Relaxed structures from a DFT study of rutile TiO2 with 1 Hf for Ti in 8 formula units; (110) film clamped to the lattice of SnO2

They can include metastable forms, forms that only their symmetry keeps from distorting, and reference structures, such as a clean host or a free molecule. Many lattices were held, and may come from another functional. Learned potentials proposed many of the starting structures, and made any amorphous part.

A crystal, started in the rutile structure (HfTi7O16), loosely relaxed in PBEsol while clamped as a (110) film:
{"group": "Cm", "cell": {"a": 14.525, "b": 6.277, "c": 6.784, "beta": 117.83}, "sites": [["Hf", "2a", 0.3777, 0.5, 0.3693], ["O", "2a", 0.1208, 0.5, 0.8215], ["O", "2a", 0.1229, 0, 0.3296], ["O", "2a", 0.1266, 0, 0.9403], ["O", "2a", 0.1343, 0.5, 0.4461], ["O", "2a", 0.3601, 0, 0.5776], ["O", "2a", 0.3648, 0.5, 0.6637], ["O", "2a", 0.3838, 0, 0.217], ["O", "2a", 0.3839, 0.5, 0.0697], ["O", "4b", 0.0099, 0.1979, 0.5219], ["O", "4b", 0.244, 0.3005, 0.2342], ["O", "4b", 0.2532, 0.1947, 0.774], ["O", "4b", 0.4999, 0.1938, 0.9996], ["Ti", "2a", 0.021, 0, 0.0576], ["Ti", "2a", 0.0251, 0.5, 0.4956], ["Ti", "2a", 0.1218, 0.5, 0.0866], ["Ti", "2a", 0.1308, 0, 0.6739], ["Ti", "2a", 0.2683, 0, 0.2641], ["Ti", "2a", 0.2704, 0.5, 0.7576], ["Ti", "2a", 0.3757, 0, 0.8572]]}

A crystal, started in the rutile structure (1 Hf, 16 O and 7 Ti atoms), relaxed in PBEsol while clamped as a (110) film:
24
Lattice="4.4379 4.4344 -0.0003 4.7967 -4.7967 0.0008 -4.6178 0.1817 -6.4231" pbc="T T T"
O -1.346 -1.299 -6.347
O 1.336 1.372 -6.339
Ti -0.009 4.51 -6.218
Ti -0.166 0.181 -6.129
O 0.955 -0.929 -4.952
O 3.678 0.78 -5.014
Ti 2.202 -2.206 -4.875
Ti 2.406 2.016 -4.802
O 0.751 3.715 -4.777
O -0.902 0.926 -4.693
O 1.444 -3.185 -3.321
O 3.223 -1.416 -3.312
O 1.476 1.26 -3.23
O 3.217 2.99 -3.199
Ti 4.808 -0.35 -3.068
Ti -0.058 0.13 -2.981
O 5.686 -1.21 -1.835
O 3.839 -3.793 -1.73
Hf 2.356 -2.318 -1.624
Ti 2.458 2.134 -1.62
O 0.881 -0.843 -1.531
O 3.748 0.739 -1.518
O 1.406 1.347 -0.003
O 3.12 3.066 -0.039

A crystal, started in the rutile structure (HfTi7O16), relaxed in r2SCAN+rVV10 while clamped as a (110) film:
{"group": "Cm", "cell": {"a": 14.47, "b": 6.29, "c": 6.744, "beta": 117.77}, "sites": [["Hf", "2a", 0.378, 0.5, 0.3829], ["O", "2a", 0.1168, 0, 0.3094], ["O", "2a", 0.1218, 0.5, 0.422], ["O", "2a", 0.1311, 0, 0.9343], ["O", "2a", 0.1368, 0.5, 0.8249], ["O", "2a", 0.3639, 0, 0.1461], ["O", "2a", 0.371, 0.5, 0.0666], ["O", "2a", 0.3844, 0.5, 0.6981], ["O", "2a", 0.3856, 0, 0.5701], ["O", "4b", 0.0022, 0.3062, 0.9947], ["O", "4b", 0.0104, 0.1986, 0.5081], ["O", "4b", 0.2461, 0.3002, 0.2563], ["O", "4b", 0.2543, 0.1954, 0.73], ["Ti", "2a", 0.0183, 0, 0.9871], ["Ti", "2a", 0.0249, 0.5, 0.5551], ["Ti", "2a", 0.1248, 0.5, 0.1592], ["Ti", "2a", 0.1308, 0, 0.5877], ["Ti", "2a", 0.2638, 0, 0.2235], ["Ti", "2a", 0.2703, 0.5, 0.7831], ["Ti", "2a", 0.3783, 0, 0.8448]]}

A crystal, started in the rutile structure (HfTi7O16), relaxed in LDA while clamped as a (110) film:
{"group": "Cm", "cell": {"a": 14.42, "b": 6.218, "c": 6.705, "beta": 117.7}, "sites": [["Hf", "2a", 0.3709, 0.5, 0.3634], ["O", "2a", 0.1063, 0, 0.9133], ["O", "2a", 0.1109, 0.5, 0.8112], ["O", "2a", 0.1238, 0, 0.3216], ["O", "2a", 0.1299, 0.5, 0.4389], ["O", "2a", 0.3526, 0, 0.5783], ["O", "2a", 0.3622, 0.5, 0.6634], ["O", "2a", 0.3757, 0.5, 0.0598], ["O", "2a", 0.3759, 0, 0.1956], ["O", "4b", 0.002, 0.1987, 0.5017], ["O", "4b", 0.2368, 0.3003, 0.225], ["O", "4b", 0.2445, 0.1958, 0.7709], ["O", "4b", 0.4928, 0.1933, 0.0036], ["Ti", "2a", 0.0123, 0, 0.0428], ["Ti", "2a", 0.019, 0.5, 0.4869], ["Ti", "2a", 0.1179, 0.5, 0.0852], ["Ti", "2a", 0.1242, 0, 0.6645], ["Ti", "2a", 0.2573, 0, 0.2961], ["Ti", "2a", 0.2636, 0.5, 0.7506], ["Ti", "2a", 0.3718, 0, 0.9058]]}
